Relaxed structures from a DFT study of BMe3 adsorbed on bare Cu(111)

They can include metastable forms and reference structures, such as a clean host or a free molecule. Learned potentials proposed many of the starting structures, and made any amorphous part.

A slab (BC3Cu64H9), relaxed in r2SCAN+rVV10 with the first 32 atoms held:
77
Lattice="10.07 0 0 -5.035 8.7209 0 0 0 27" pbc="T T F"
Cu 0 1.454 5
Cu 2.518 1.454 5
Cu 5.035 1.454 5
Cu 7.553 1.454 5
Cu -1.259 3.634 5
Cu 1.259 3.634 5
Cu 3.776 3.634 5
Cu 6.294 3.634 5
Cu -2.518 5.814 5
Cu 0 5.814 5
Cu 2.518 5.814 5
Cu 5.035 5.814 5
Cu -3.776 7.994 5
Cu -1.259 7.994 5
Cu 1.259 7.994 5
Cu 3.776 7.994 5
Cu 1.259 0.727 7.056
Cu 3.776 0.727 7.056
Cu 6.294 0.727 7.056
Cu 8.811 0.727 7.056
Cu 0 2.907 7.056
Cu 2.518 2.907 7.056
Cu 5.035 2.907 7.056
Cu 7.553 2.907 7.056
Cu -1.259 5.087 7.056
Cu 1.259 5.087 7.056
Cu 3.776 5.087 7.056
Cu 6.294 5.087 7.056
Cu -2.518 7.267 7.056
Cu 0 7.267 7.056
Cu 2.518 7.267 7.056
Cu 5.035 7.267 7.056
Cu 2.481 0.021 9.098
Cu 4.997 0.022 9.098
Cu 7.516 0.022 9.095
Cu 10.031 0.022 9.094
Cu 1.22 2.201 9.094
Cu 3.739 2.202 9.097
Cu 6.257 2.201 9.095
Cu 8.774 2.201 9.095
Cu -0.037 4.382 9.098
Cu 2.48 4.382 9.096
Cu 4.998 4.382 9.097
Cu 7.514 4.383 9.099
Cu -1.297 6.563 9.105
Cu 1.221 6.561 9.098
Cu 3.739 6.564 9.094
Cu 6.256 6.562 9.099
Cu -0.048 1.481 11.128
Cu 2.469 1.483 11.124
Cu 4.989 1.486 11.123
Cu 7.505 1.481 11.128
Cu -1.307 3.655 11.122
Cu 1.215 3.657 11.122
Cu 3.729 3.661 11.129
Cu 6.244 3.659 11.124
Cu -2.566 5.84 11.133
Cu -0.045 5.841 11.131
Cu 2.473 5.841 11.123
Cu 4.982 5.84 11.123
Cu -3.828 8.026 11.121
Cu -1.307 8.023 11.133
Cu 1.217 8.023 11.122
Cu 3.729 8.022 11.128
H 3.678 0.027 13.726
H 6.942 5.367 13.713
H 0.694 5.521 13.743
H -0.644 4.371 13.999
H -3.459 7.093 14.009
H 0.306 8.168 14.004
B -1.266 6.544 14.183
C -0.247 5.351 14.279
C -2.808 6.255 14.272
C -0.744 8.023 14.275
H 0.043 5.282 15.34
H -3.017 6.01 15.325
H -0.841 8.319 15.332

A slab (BC3Cu64H9), relaxed in r2SCAN+rVV10 with the first 32 atoms held:
77
Lattice="10.07 0 0 -5.035 8.7209 0 0 0 27" pbc="T T F"
Cu 0 1.454 5
Cu 2.518 1.454 5
Cu 5.035 1.454 5
Cu 7.553 1.454 5
Cu -1.259 3.634 5
Cu 1.259 3.634 5
Cu 3.776 3.634 5
Cu 6.294 3.634 5
Cu -2.518 5.814 5
Cu 0 5.814 5
Cu 2.518 5.814 5
Cu 5.035 5.814 5
Cu -3.776 7.994 5
Cu -1.259 7.994 5
Cu 1.259 7.994 5
Cu 3.776 7.994 5
Cu 1.259 0.727 7.056
Cu 3.776 0.727 7.056
Cu 6.294 0.727 7.056
Cu 8.811 0.727 7.056
Cu 0 2.907 7.056
Cu 2.518 2.907 7.056
Cu 5.035 2.907 7.056
Cu 7.553 2.907 7.056
Cu -1.259 5.087 7.056
Cu 1.259 5.087 7.056
Cu 3.776 5.087 7.056
Cu 6.294 5.087 7.056
Cu -2.518 7.267 7.056
Cu 0 7.267 7.056
Cu 2.518 7.267 7.056
Cu 5.035 7.267 7.056
Cu 2.48 0.021 9.099
Cu 4.997 0.022 9.105
Cu 7.514 0.021 9.098
Cu 10.032 0.023 9.094
Cu 1.22 2.202 9.094
Cu 3.74 2.202 9.098
Cu 6.256 2.203 9.099
Cu 8.775 2.203 9.095
Cu -0.037 4.381 9.095
Cu 2.478 4.381 9.094
Cu 4.997 4.382 9.097
Cu 7.516 4.381 9.095
Cu -1.297 6.563 9.098
Cu 1.222 6.562 9.098
Cu 3.739 6.562 9.096
Cu 6.256 6.562 9.097
Cu -0.048 1.481 11.128
Cu 2.465 1.485 11.121
Cu 4.986 1.483 11.133
Cu 7.511 1.483 11.121
Cu -1.306 3.661 11.129
Cu 1.211 3.661 11.128
Cu 3.727 3.664 11.123
Cu 6.247 3.666 11.124
Cu -2.567 5.839 11.124
Cu -0.048 5.835 11.121
Cu 2.473 5.837 11.123
Cu 4.987 5.842 11.13
Cu -3.829 8.021 11.123
Cu -1.308 8.02 11.133
Cu 1.213 8.021 11.132
Cu 3.732 8.022 11.123
H 4.748 2.2 13.742
H -1.801 7.412 13.725
H 1.982 7.843 13.705
H 2.771 0.388 14.02
H 6.451 1.743 14.009
H 0.747 6.599 14.034
B 5.003 0.005 14.189
C 5.416 1.519 14.282
C 1.076 7.613 14.28
C -1.549 8.324 14.28
H 5.303 1.798 15.342
H 1.41 7.594 15.33
H -1.732 8.066 15.335

A slab (BC3Cu64H9), relaxed in r2SCAN+rVV10 with the first 32 atoms held:
77
Lattice="10.07 0 0 -5.035 8.7209 0 0 0 27" pbc="T T F"
Cu 0 1.454 5
Cu 2.518 1.454 5
Cu 5.035 1.454 5
Cu 7.553 1.454 5
Cu -1.259 3.634 5
Cu 1.259 3.634 5
Cu 3.776 3.634 5
Cu 6.294 3.634 5
Cu -2.518 5.814 5
Cu 0 5.814 5
Cu 2.518 5.814 5
Cu 5.035 5.814 5
Cu -3.776 7.994 5
Cu -1.259 7.994 5
Cu 1.259 7.994 5
Cu 3.776 7.994 5
Cu 1.259 0.727 7.056
Cu 3.776 0.727 7.056
Cu 6.294 0.727 7.056
Cu 8.811 0.727 7.056
Cu 0 2.907 7.056
Cu 2.518 2.907 7.056
Cu 5.035 2.907 7.056
Cu 7.553 2.907 7.056
Cu -1.259 5.087 7.056
Cu 1.259 5.087 7.056
Cu 3.776 5.087 7.056
Cu 6.294 5.087 7.056
Cu -2.518 7.267 7.056
Cu 0 7.267 7.056
Cu 2.518 7.267 7.056
Cu 5.035 7.267 7.056
Cu 2.479 0.021 9.094
Cu 4.997 0.022 9.095
Cu 7.515 0.022 9.096
Cu 10.034 0.021 9.094
Cu 1.221 2.202 9.099
Cu 3.739 2.201 9.095
Cu 6.256 2.202 9.097
Cu 8.773 2.201 9.096
Cu -0.038 4.382 9.101
Cu 2.48 4.382 9.101
Cu 4.999 4.382 9.095
Cu 7.514 4.382 9.095
Cu -1.295 6.561 9.099
Cu 1.221 6.562 9.101
Cu 3.738 6.562 9.099
Cu 6.256 6.563 9.094
Cu -0.05 1.478 11.123
Cu 2.473 1.477 11.123
Cu 4.988 1.481 11.129
Cu 7.504 1.481 11.131
Cu -1.312 3.658 11.12
Cu 1.212 3.66 11.133
Cu 3.734 3.658 11.119
Cu 6.246 3.661 11.129
Cu -2.569 5.84 11.123
Cu -0.048 5.842 11.135
Cu 2.47 5.841 11.134
Cu 4.992 5.841 11.123
Cu -3.824 8.021 11.126
Cu -1.308 8.025 11.123
Cu 1.211 8.028 11.12
Cu 3.73 8.025 11.123
H 2.615 6.827 13.846
H 0.359 2.995 13.863
H 2.143 2.981 13.878
H -0.96 5.317 13.876
H 3.498 5.277 13.892
H -0.056 6.855 13.873
B 1.265 5.044 14.178
C 1.252 3.475 14.276
C -0.088 5.839 14.281
C 2.629 5.82 14.276
H 1.239 3.243 15.354
H -0.287 5.96 15.358
H 2.816 5.964 15.352

A slab (BC3Cu64H9), relaxed in r2SCAN+rVV10 with the first 32 atoms held:
77
Lattice="10.07 0 0 -5.035 8.7209 0 0 0 27" pbc="T T F"
Cu 0 1.454 5
Cu 2.518 1.454 5
Cu 5.035 1.454 5
Cu 7.553 1.454 5
Cu -1.259 3.634 5
Cu 1.259 3.634 5
Cu 3.776 3.634 5
Cu 6.294 3.634 5
Cu -2.518 5.814 5
Cu 0 5.814 5
Cu 2.518 5.814 5
Cu 5.035 5.814 5
Cu -3.776 7.994 5
Cu -1.259 7.994 5
Cu 1.259 7.994 5
Cu 3.776 7.994 5
Cu 1.259 0.727 7.056
Cu 3.776 0.727 7.056
Cu 6.294 0.727 7.056
Cu 8.811 0.727 7.056
Cu 0 2.907 7.056
Cu 2.518 2.907 7.056
Cu 5.035 2.907 7.056
Cu 7.553 2.907 7.056
Cu -1.259 5.087 7.056
Cu 1.259 5.087 7.056
Cu 3.776 5.087 7.056
Cu 6.294 5.087 7.056
Cu -2.518 7.267 7.056
Cu 0 7.267 7.056
Cu 2.518 7.267 7.056
Cu 5.035 7.267 7.056
Cu 2.479 0.02 9.093
Cu 4.997 0.022 9.095
Cu 7.516 0.022 9.096
Cu 10.034 0.02 9.094
Cu 1.221 2.202 9.099
Cu 3.739 2.2 9.095
Cu 6.256 2.201 9.097
Cu 8.773 2.201 9.096
Cu -0.038 4.382 9.102
Cu 2.48 4.382 9.101
Cu 4.999 4.382 9.094
Cu 7.514 4.382 9.095
Cu -1.295 6.561 9.099
Cu 1.221 6.562 9.102
Cu 3.738 6.562 9.099
Cu 6.256 6.563 9.094
Cu -0.05 1.477 11.122
Cu 2.473 1.476 11.122
Cu 4.988 1.48 11.129
Cu 7.505 1.481 11.131
Cu -1.312 3.658 11.12
Cu 1.211 3.659 11.133
Cu 3.735 3.657 11.119
Cu 6.246 3.66 11.129
Cu -2.569 5.84 11.123
Cu -0.048 5.842 11.136
Cu 2.472 5.84 11.134
Cu 4.992 5.84 11.123
Cu -3.823 8.021 11.126
Cu -1.307 8.024 11.123
Cu 1.211 8.027 11.121
Cu 3.731 8.024 11.123
H 0.674 2.901 13.753
H 3.412 5.591 13.788
H -0.294 6.615 13.771
H 2.432 3.105 13.973
H -0.996 4.989 13.976
H 2.349 7.012 13.966
B 1.261 5.035 14.183
C 1.448 3.477 14.272
C -0.181 5.652 14.281
C 2.515 5.978 14.283
H 1.327 3.217 15.336
H -0.346 5.876 15.347
H 2.775 6.021 15.353

A slab (BC3Cu64H9), relaxed in rev-vdW-DF2 with the first 32 atoms held:
77
Lattice="10.204 0 0 -5.102 8.8369 0 0 0 27.3591" pbc="T T F"
Cu 0 1.473 5.066
Cu 2.551 1.473 5.066
Cu 5.102 1.473 5.066
Cu 7.653 1.473 5.066
Cu -1.276 3.682 5.066
Cu 1.276 3.682 5.066
Cu 3.826 3.682 5.066
Cu 6.378 3.682 5.066
Cu -2.551 5.891 5.066
Cu 0 5.891 5.066
Cu 2.551 5.891 5.066
Cu 5.102 5.891 5.066
Cu -3.826 8.1 5.066
Cu -1.276 8.1 5.066
Cu 1.276 8.1 5.066
Cu 3.826 8.1 5.066
Cu 1.276 0.737 7.15
Cu 3.826 0.737 7.15
Cu 6.378 0.737 7.15
Cu 8.928 0.737 7.15
Cu 0 2.946 7.15
Cu 2.551 2.946 7.15
Cu 5.102 2.946 7.15
Cu 7.653 2.946 7.15
Cu -1.276 5.155 7.15
Cu 1.276 5.155 7.15
Cu 3.826 5.155 7.15
Cu 6.378 5.155 7.15
Cu -2.551 7.364 7.15
Cu 0 7.364 7.15
Cu 2.552 7.364 7.15
Cu 5.102 7.364 7.15
Cu 2.517 0.02 9.216
Cu 5.069 0.021 9.215
Cu 7.62 0.02 9.216
Cu 10.169 0.02 9.215
Cu 1.241 2.228 9.215
Cu 3.792 2.229 9.216
Cu 6.345 2.228 9.215
Cu 8.895 2.228 9.216
Cu -0.033 4.437 9.215
Cu 2.518 4.438 9.216
Cu 5.068 4.438 9.216
Cu 7.619 4.437 9.216
Cu -1.309 6.647 9.216
Cu 1.243 6.647 9.215
Cu 3.793 6.648 9.215
Cu 6.343 6.647 9.216
Cu -0.041 1.497 11.278
Cu 2.51 1.497 11.277
Cu 5.062 1.499 11.274
Cu 7.612 1.496 11.278
Cu -1.317 3.703 11.273
Cu 1.237 3.703 11.273
Cu 3.786 3.706 11.279
Cu 6.336 3.705 11.277
Cu -2.592 5.915 11.274
Cu -0.04 5.915 11.271
Cu 2.512 5.915 11.275
Cu 5.059 5.914 11.274
Cu -3.869 8.127 11.273
Cu -1.316 8.125 11.272
Cu 1.238 8.124 11.273
Cu 3.786 8.124 11.278
H 0.538 5.253 14.048
H -3.212 5.799 14.026
H -0.887 8.776 14.067
H -0.969 4.344 14.4
H -3.251 7.547 14.43
H 0.659 7.92 14.384
C -0.388 5.246 14.649
B -1.186 6.603 14.584
C -2.759 6.587 14.653
C -0.409 7.971 14.651
H -0.043 5.126 15.697
H -3.038 6.312 15.691
H -0.459 8.316 15.704

A slab (BC3Cu64H9), relaxed in vdW-DF2 with the first 32 atoms held:
77
Lattice="10.6168 0 0 -5.3084 9.1944 0 0 0 28.4661" pbc="T T F"
Cu 0 1.533 5.271
Cu 2.655 1.533 5.271
Cu 5.308 1.533 5.271
Cu 7.963 1.533 5.271
Cu -1.327 3.831 5.271
Cu 1.327 3.831 5.271
Cu 3.981 3.831 5.271
Cu 6.636 3.831 5.271
Cu -2.655 6.13 5.271
Cu 0 6.13 5.271
Cu 2.655 6.13 5.271
Cu 5.308 6.13 5.271
Cu -3.981 8.428 5.271
Cu -1.327 8.428 5.271
Cu 1.327 8.428 5.271
Cu 3.981 8.428 5.271
Cu 1.327 0.766 7.439
Cu 3.981 0.766 7.439
Cu 6.636 0.766 7.439
Cu 9.289 0.766 7.439
Cu 0 3.065 7.439
Cu 2.655 3.065 7.439
Cu 5.308 3.065 7.439
Cu 7.963 3.065 7.439
Cu -1.327 5.363 7.439
Cu 1.327 5.363 7.439
Cu 3.981 5.363 7.439
Cu 6.636 5.363 7.439
Cu -2.655 7.662 7.439
Cu 0 7.662 7.439
Cu 2.655 7.662 7.439
Cu 5.308 7.662 7.439
Cu 2.631 0.014 9.587
Cu 5.287 0.015 9.587
Cu 7.941 0.014 9.588
Cu 10.593 0.013 9.588
Cu 1.304 2.311 9.588
Cu 3.959 2.312 9.589
Cu 6.614 2.312 9.588
Cu 9.267 2.311 9.588
Cu -0.022 4.608 9.586
Cu 2.632 4.61 9.589
Cu 5.286 4.61 9.589
Cu 7.939 4.609 9.587
Cu -1.35 6.909 9.585
Cu 1.306 6.909 9.586
Cu 3.959 6.91 9.588
Cu 6.612 6.909 9.588
Cu -0.022 1.546 11.745
Cu 2.632 1.545 11.743
Cu 5.287 1.547 11.741
Cu 7.94 1.545 11.745
Cu -1.35 3.842 11.741
Cu 1.306 3.842 11.741
Cu 3.959 3.844 11.745
Cu 6.613 3.844 11.743
Cu -2.677 6.142 11.735
Cu -0.021 6.142 11.73
Cu 2.633 6.143 11.742
Cu 5.285 6.143 11.742
Cu -4.004 8.443 11.741
Cu -1.349 8.442 11.733
Cu 1.307 8.441 11.739
Cu 3.96 8.441 11.745
H 0.61 5.684 14.741
H -3.049 5.975 14.708
H -1.008 8.99 14.741
H -0.705 4.646 15.336
H 0.56 8.371 15.307
B -1.146 6.874 15.44
H -3.298 7.607 15.364
C -0.203 5.607 15.475
C -2.715 6.688 15.474
C -0.522 8.324 15.465
H -2.999 6.223 16.429
H -0.732 8.776 16.446
H 0.303 5.577 16.452
